Relaxed structures from a DFT study of CH3Cl adsorbed on Si-terminated PtSi(011) (axes b < a < c)

They can include metastable forms and reference structures, such as a clean host or a free molecule. Learned potentials proposed many of the starting structures, and made any amorphous part.

A slab (CClH3Pt48Si48), relaxed in rev-vdW-DF2 with the first 48 atoms held:
101
Lattice="13.2958 0 0 -5.9615 11.8844 0 0 0 25" pbc="T T F"
Si 6.135 1.099 6
Si 12.101 1.52 6
Si 1.321 4.07 6
Si 7.286 4.491 6
Si -3.494 7.041 6
Si 2.472 7.462 6
Si 4.988 10.012 6
Si -2.342 10.433 6
Pt 3.877 0.831 6.859
Pt 8.06 2.352 6.859
Pt -0.938 3.802 6.859
Pt 3.245 5.323 6.859
Pt 7.544 6.773 6.859
Pt -1.569 8.294 6.859
Pt 2.729 9.744 6.859
Pt 6.912 11.265 6.859
Pt 10.164 0.376 7.21
Pt 1.167 1.826 7.21
Pt 5.35 3.347 7.21
Pt 9.648 4.797 7.21
Pt 0.535 6.318 7.21
Pt 4.834 7.768 7.21
Pt -4.279 9.289 7.21
Pt 0.019 10.739 7.21
Si 7.906 0.108 8.069
Si 10.422 2.658 8.069
Si 3.091 3.079 8.069
Si 5.607 5.629 8.069
Si -1.723 6.051 8.069
Si 0.793 8.601 8.069
Si 6.758 9.022 8.069
Si -4.021 11.572 8.069
Si 4.608 0.151 9.099
Si 7.124 2.701 9.099
Si -0.206 3.122 9.099
Si 2.31 5.672 9.099
Si 8.275 6.093 9.099
Si -2.505 8.643 9.099
Si 3.461 9.065 9.099
Si 5.977 11.615 9.099
Pt 0.567 0.984 9.958
Pt 4.866 2.433 9.958
Pt 9.049 3.955 9.958
Pt 0.051 5.405 9.958
Pt 4.234 6.926 9.958
Pt 8.533 8.376 9.958
Pt -0.58 9.897 9.958
Pt 3.719 11.347 9.958
Pt 6.955 0.467 10.266
Pt 11.18 1.971 10.266
Pt 2.134 3.443 10.271
Pt 6.361 4.937 10.274
Pt -2.674 6.415 10.267
Pt 1.547 7.912 10.267
Pt 5.806 9.386 10.265
Pt -3.268 10.882 10.263
Si 2.84 1.296 11.105
Si 8.95 1.638 11.123
Si -1.971 4.271 11.127
Si 4.117 4.634 11.1
Si 6.511 7.244 11.124
Si -0.684 7.581 11.122
Si 1.701 10.211 11.125
Si 7.795 10.557 11.121
Si -0.429 1.228 12.295
Si 5.569 1.622 12.262
Si 8.052 4.196 12.287
Si 0.713 4.622 12.287
Si 3.233 7.184 12.284
Si 9.199 7.587 12.288
Si -1.574 10.137 12.286
Si 4.388 10.565 12.292
Pt 10.026 5.403 13.045
Pt 5.217 8.377 13.045
Pt -3.9 9.898 13.043
Pt 10.54 0.989 13.052
Pt 1.54 2.435 13.073
Pt 5.719 3.942 13.056
Pt 0.906 6.933 13.053
Pt 0.398 11.338 13.066
Pt 3.575 0.432 13.202
Pt 7.846 1.902 13.208
Pt -1.234 3.403 13.21
Pt 3.019 4.905 13.191
Pt 7.238 6.362 13.203
Pt -1.796 7.848 13.199
Pt 2.431 9.349 13.208
Pt 6.693 10.818 13.201
Si 3.807 2.737 13.988
Si 1.293 0.156 14.187
Si 9.784 3.151 14.176
Si -0.998 5.695 14.168
Si 4.962 6.135 14.185
Si 7.486 8.662 14.166
Si 0.146 9.08 14.175
Si 2.685 11.633 14.179
H 6.271 1.653 16.162
H 6.357 3.456 16.242
Cl 4.15 2.641 16.61
C 5.958 2.549 16.708
H 6.205 2.489 17.771

A slab (CClH3Pt48Si48), relaxed in rev-vdW-DF2 with the first 48 atoms held:
101
Lattice="13.2958 0 0 -5.9615 11.8844 0 0 0 25" pbc="T T F"
Si 6.135 1.099 6
Si 12.101 1.52 6
Si 1.321 4.07 6
Si 7.286 4.491 6
Si -3.494 7.041 6
Si 2.472 7.462 6
Si 4.988 10.012 6
Si -2.342 10.433 6
Pt 3.877 0.831 6.859
Pt 8.06 2.352 6.859
Pt -0.938 3.802 6.859
Pt 3.245 5.323 6.859
Pt 7.544 6.773 6.859
Pt -1.569 8.294 6.859
Pt 2.729 9.744 6.859
Pt 6.912 11.265 6.859
Pt 10.164 0.376 7.21
Pt 1.167 1.826 7.21
Pt 5.35 3.347 7.21
Pt 9.648 4.797 7.21
Pt 0.535 6.318 7.21
Pt 4.834 7.768 7.21
Pt -4.279 9.289 7.21
Pt 0.019 10.739 7.21
Si 7.906 0.108 8.069
Si 10.422 2.658 8.069
Si 3.091 3.079 8.069
Si 5.607 5.629 8.069
Si -1.723 6.051 8.069
Si 0.793 8.601 8.069
Si 6.758 9.022 8.069
Si -4.021 11.572 8.069
Si 4.608 0.151 9.099
Si 7.124 2.701 9.099
Si -0.206 3.122 9.099
Si 2.31 5.672 9.099
Si 8.275 6.093 9.099
Si -2.505 8.643 9.099
Si 3.461 9.065 9.099
Si 5.977 11.615 9.099
Pt 0.567 0.984 9.958
Pt 4.866 2.433 9.958
Pt 9.049 3.955 9.958
Pt 0.051 5.405 9.958
Pt 4.234 6.926 9.958
Pt 8.533 8.376 9.958
Pt -0.58 9.897 9.958
Pt 3.719 11.347 9.958
Pt 6.955 0.472 10.267
Pt 11.176 1.968 10.267
Pt 2.139 3.443 10.265
Pt 6.361 4.94 10.264
Pt -2.674 6.409 10.265
Pt 1.55 7.913 10.265
Pt 5.801 9.387 10.27
Pt -3.269 10.88 10.273
Si 2.844 1.302 11.124
Si 8.946 1.638 11.122
Si -1.964 4.267 11.123
Si 4.128 4.614 11.121
Si 6.508 7.239 11.104
Si -0.679 7.579 11.123
Si 1.696 10.213 11.126
Si 7.784 10.576 11.103
Si -0.434 1.239 12.284
Si 5.532 1.643 12.287
Si 8.056 4.191 12.286
Si 0.722 4.62 12.293
Si 3.238 7.167 12.295
Si 9.238 7.561 12.261
Si -1.576 10.136 12.286
Si 4.381 10.562 12.286
Pt 1.55 2.433 13.046
Pt 5.731 3.954 13.042
Pt 0.912 6.929 13.05
Pt 0.397 11.344 13.046
Pt 10.536 0.987 13.053
Pt 10.027 5.393 13.062
Pt 5.207 8.375 13.066
Pt -3.909 9.88 13.052
Pt 3.572 0.418 13.201
Pt 7.834 1.902 13.199
Pt -1.236 3.404 13.207
Pt 3.027 4.873 13.201
Pt 7.244 6.37 13.204
Pt -1.781 7.843 13.211
Pt 2.432 9.343 13.209
Pt 6.688 10.845 13.2
Si 7.472 8.675 13.984
Si 1.298 0.185 14.179
Si 3.821 2.719 14.167
Si 9.777 3.134 14.179
Si -0.981 5.687 14.178
Si 4.963 6.097 14.188
Si 0.155 9.092 14.173
Si 2.67 11.635 14.169
H 9.028 6.562 16.023
H -3.173 7.992 16.182
C 9.276 7.449 16.616
Cl 7.84 8.556 16.552
H 9.433 7.21 17.671

A slab (CClH3Pt48Si48), relaxed in rev-vdW-DF2 with the first 48 atoms held:
101
Lattice="13.2958 0 0 -5.9615 11.8844 0 0 0 25" pbc="T T F"
Si 6.135 1.099 6
Si 12.101 1.52 6
Si 1.321 4.07 6
Si 7.286 4.491 6
Si -3.494 7.041 6
Si 2.472 7.462 6
Si 4.988 10.012 6
Si -2.342 10.433 6
Pt 3.877 0.831 6.859
Pt 8.06 2.352 6.859
Pt -0.938 3.802 6.859
Pt 3.245 5.323 6.859
Pt 7.544 6.773 6.859
Pt -1.569 8.294 6.859
Pt 2.729 9.744 6.859
Pt 6.912 11.265 6.859
Pt 10.164 0.376 7.21
Pt 1.167 1.826 7.21
Pt 5.35 3.347 7.21
Pt 9.648 4.797 7.21
Pt 0.535 6.318 7.21
Pt 4.834 7.768 7.21
Pt -4.279 9.289 7.21
Pt 0.019 10.739 7.21
Si 7.906 0.108 8.069
Si 10.422 2.658 8.069
Si 3.091 3.079 8.069
Si 5.607 5.629 8.069
Si -1.723 6.051 8.069
Si 0.793 8.601 8.069
Si 6.758 9.022 8.069
Si -4.021 11.572 8.069
Si 4.608 0.151 9.099
Si 7.124 2.701 9.099
Si -0.206 3.122 9.099
Si 2.31 5.672 9.099
Si 8.275 6.093 9.099
Si -2.505 8.643 9.099
Si 3.461 9.065 9.099
Si 5.977 11.615 9.099
Pt 0.567 0.984 9.958
Pt 4.866 2.433 9.958
Pt 9.049 3.955 9.958
Pt 0.051 5.405 9.958
Pt 4.234 6.926 9.958
Pt 8.533 8.376 9.958
Pt -0.58 9.897 9.958
Pt 3.719 11.347 9.958
Pt 6.949 0.472 10.271
Pt 11.175 1.966 10.273
Pt 2.14 3.443 10.267
Pt 6.362 4.941 10.267
Pt -2.676 6.415 10.264
Pt 1.546 7.91 10.264
Pt 5.808 9.381 10.266
Pt -3.264 10.884 10.266
Si 2.844 1.3 11.127
Si 8.931 1.662 11.099
Si -1.971 4.273 11.124
Si 4.131 4.61 11.123
Si 6.515 7.24 11.125
Si -0.687 7.585 11.12
Si 1.692 10.21 11.105
Si 7.803 10.552 11.123
Si -0.429 1.224 12.286
Si 5.529 1.65 12.288
Si 8.047 4.211 12.285
Si 0.717 4.615 12.287
Si 3.238 7.165 12.286
Si 9.201 7.594 12.292
Si -1.576 10.142 12.295
Si 4.419 10.533 12.263
Pt 10.534 0.969 13.047
Pt 1.544 2.431 13.046
Pt 10.03 5.406 13.045
Pt 0.913 6.926 13.043
Pt 5.721 3.961 13.053
Pt 5.213 8.365 13.062
Pt -3.904 9.902 13.053
Pt 0.396 11.347 13.072
Pt 3.58 0.431 13.21
Pt 7.836 1.93 13.191
Pt -1.244 3.391 13.202
Pt 3.018 4.876 13.199
Pt 7.246 6.377 13.209
Pt -1.789 7.847 13.2
Pt 2.427 9.342 13.199
Pt 6.697 10.815 13.209
Si 2.669 11.646 13.998
Si 1.302 0.179 14.176
Si 3.817 2.724 14.168
Si 9.776 3.164 14.187
Si -0.996 5.691 14.165
Si 4.961 6.108 14.174
Si 7.495 8.663 14.179
Si 0.145 9.069 14.185
H 11.298 0.134 15.84
Cl 3.173 11.462 16.653
C 10.815 0.225 16.821
H 10.736 1.273 17.125
H 5.355 11.496 17.575

A slab (CClH3Pt48Si48), relaxed in rev-vdW-DF2 with the first 48 atoms held:
101
Lattice="13.2958 0 0 -5.9615 11.8844 0 0 0 25" pbc="T T F"
Si 6.135 1.099 6
Si 12.101 1.52 6
Si 1.321 4.07 6
Si 7.286 4.491 6
Si -3.494 7.041 6
Si 2.472 7.462 6
Si 4.988 10.012 6
Si -2.342 10.433 6
Pt 3.877 0.831 6.859
Pt 8.06 2.352 6.859
Pt -0.938 3.802 6.859
Pt 3.245 5.323 6.859
Pt 7.544 6.773 6.859
Pt -1.569 8.294 6.859
Pt 2.729 9.744 6.859
Pt 6.912 11.265 6.859
Pt 10.164 0.376 7.21
Pt 1.167 1.826 7.21
Pt 5.35 3.347 7.21
Pt 9.648 4.797 7.21
Pt 0.535 6.318 7.21
Pt 4.834 7.768 7.21
Pt -4.279 9.289 7.21
Pt 0.019 10.739 7.21
Si 7.906 0.108 8.069
Si 10.422 2.658 8.069
Si 3.091 3.079 8.069
Si 5.607 5.629 8.069
Si -1.723 6.051 8.069
Si 0.793 8.601 8.069
Si 6.758 9.022 8.069
Si -4.021 11.572 8.069
Si 4.608 0.151 9.099
Si 7.124 2.701 9.099
Si -0.206 3.122 9.099
Si 2.31 5.672 9.099
Si 8.275 6.093 9.099
Si -2.505 8.643 9.099
Si 3.461 9.065 9.099
Si 5.977 11.615 9.099
Pt 0.567 0.984 9.958
Pt 4.866 2.433 9.958
Pt 9.049 3.955 9.958
Pt 0.051 5.405 9.958
Pt 4.234 6.926 9.958
Pt 8.533 8.376 9.958
Pt -0.58 9.897 9.958
Pt 3.719 11.347 9.958
Pt 6.953 0.472 10.264
Pt 11.175 1.969 10.264
Pt 2.141 3.437 10.265
Pt 6.365 4.941 10.265
Pt -2.68 6.416 10.271
Pt 1.546 7.908 10.273
Pt 5.808 9.386 10.267
Pt -3.267 10.882 10.266
Si 2.85 1.296 11.123
Si 8.942 1.643 11.121
Si -1.974 4.268 11.105
Si 4.135 4.608 11.124
Si 6.511 7.242 11.126
Si -0.698 7.606 11.102
Si 1.697 10.215 11.124
Si 7.799 10.552 11.122
Si -0.426 1.219 12.286
Si 5.536 1.65 12.293
Si 8.053 4.196 12.295
Si 0.757 4.589 12.26
Si 3.24 7.165 12.286
Si 9.196 7.591 12.286
Si -1.581 10.152 12.284
Si 4.385 10.557 12.287
Pt 10.546 0.983 13.042
Pt 5.727 3.958 13.05
Pt 0.906 6.908 13.05
Pt 5.212 8.373 13.046
Pt 0.403 11.347 13.046
Pt 1.546 2.421 13.062
Pt 10.022 5.403 13.068
Pt -3.906 9.901 13.053
Pt 3.578 0.433 13.208
Pt 7.842 1.902 13.201
Pt -1.237 3.399 13.205
Pt 3.033 4.872 13.212
Pt 7.248 6.372 13.209
Pt -1.792 7.874 13.2
Pt 2.425 9.331 13.201
Pt 6.687 10.816 13.199
Si -1.009 5.704 13.983
Si 1.296 0.162 14.18
Si 3.834 2.716 14.179
Si 9.777 3.126 14.188
Si 4.97 6.121 14.173
Si 7.485 8.664 14.169
Si 0.151 9.099 14.178
Si 2.674 11.632 14.167
H 0.482 3.564 16.033
H 1.626 4.956 16.186
Cl -0.637 5.604 16.541
C 0.759 4.447 16.62
H 0.903 4.21 17.679

A slab (CClH3Pt48Si48), relaxed in rev-vdW-DF2 with the first 48 atoms held:
101
Lattice="13.2958 0 0 -5.9615 11.8844 0 0 0 25" pbc="T T F"
Si 6.135 1.099 6
Si 12.101 1.52 6
Si 1.321 4.07 6
Si 7.286 4.491 6
Si -3.494 7.041 6
Si 2.472 7.462 6
Si 4.988 10.012 6
Si -2.342 10.433 6
Pt 3.877 0.831 6.859
Pt 8.06 2.352 6.859
Pt -0.938 3.802 6.859
Pt 3.245 5.323 6.859
Pt 7.544 6.773 6.859
Pt -1.569 8.294 6.859
Pt 2.729 9.744 6.859
Pt 6.912 11.265 6.859
Pt 10.164 0.376 7.21
Pt 1.167 1.826 7.21
Pt 5.35 3.347 7.21
Pt 9.648 4.797 7.21
Pt 0.535 6.318 7.21
Pt 4.834 7.768 7.21
Pt -4.279 9.289 7.21
Pt 0.019 10.739 7.21
Si 7.906 0.108 8.069
Si 10.422 2.658 8.069
Si 3.091 3.079 8.069
Si 5.607 5.629 8.069
Si -1.723 6.051 8.069
Si 0.793 8.601 8.069
Si 6.758 9.022 8.069
Si -4.021 11.572 8.069
Si 4.608 0.151 9.099
Si 7.124 2.701 9.099
Si -0.206 3.122 9.099
Si 2.31 5.672 9.099
Si 8.275 6.093 9.099
Si -2.505 8.643 9.099
Si 3.461 9.065 9.099
Si 5.977 11.615 9.099
Pt 0.567 0.984 9.958
Pt 4.866 2.433 9.958
Pt 9.049 3.955 9.958
Pt 0.051 5.405 9.958
Pt 4.234 6.926 9.958
Pt 8.533 8.376 9.958
Pt -0.58 9.897 9.958
Pt 3.719 11.347 9.958
Pt 6.955 0.466 10.265
Pt 11.179 1.97 10.265
Pt 2.134 3.445 10.27
Pt 6.36 4.937 10.273
Pt -2.674 6.415 10.267
Pt 1.547 7.91 10.267
Pt 5.806 9.386 10.265
Pt -3.268 10.882 10.264
Si 2.841 1.297 11.104
Si 8.949 1.637 11.123
Si -1.971 4.271 11.126
Si 4.117 4.634 11.103
Si 6.511 7.244 11.124
Si -0.683 7.58 11.122
Si 1.703 10.209 11.123
Si 7.795 10.556 11.121
Si -0.429 1.225 12.295
Si 5.571 1.619 12.261
Si 8.053 4.194 12.286
Si 0.714 4.62 12.286
Si 3.233 7.18 12.285
Si 9.2 7.585 12.287
Si -1.573 10.133 12.286
Si 4.389 10.562 12.293
Pt 10.54 0.986 13.05
Pt 10.026 5.401 13.046
Pt 5.217 8.375 13.046
Pt -3.898 9.896 13.042
Pt 1.54 2.432 13.066
Pt 5.72 3.937 13.052
Pt 0.908 6.929 13.053
Pt 0.399 11.335 13.062
Pt 3.577 0.427 13.204
Pt 7.847 1.901 13.211
Pt -1.235 3.401 13.209
Pt 3.022 4.902 13.201
Pt 7.239 6.36 13.201
Pt -1.795 7.844 13.198
Pt 2.431 9.346 13.207
Pt 6.694 10.816 13.201
Si 3.805 2.732 13.986
Si 1.296 0.155 14.188
Si 9.784 3.15 14.173
Si -0.997 5.692 14.169
Si 4.966 6.127 14.179
Si 7.488 8.661 14.166
Si 0.148 9.076 14.18
Si 2.686 11.63 14.178
H 5.369 0.62 16.008
H 6.464 2.044 16.206
C 5.611 1.496 16.62
Cl 4.178 2.607 16.56
H 5.755 1.236 17.672
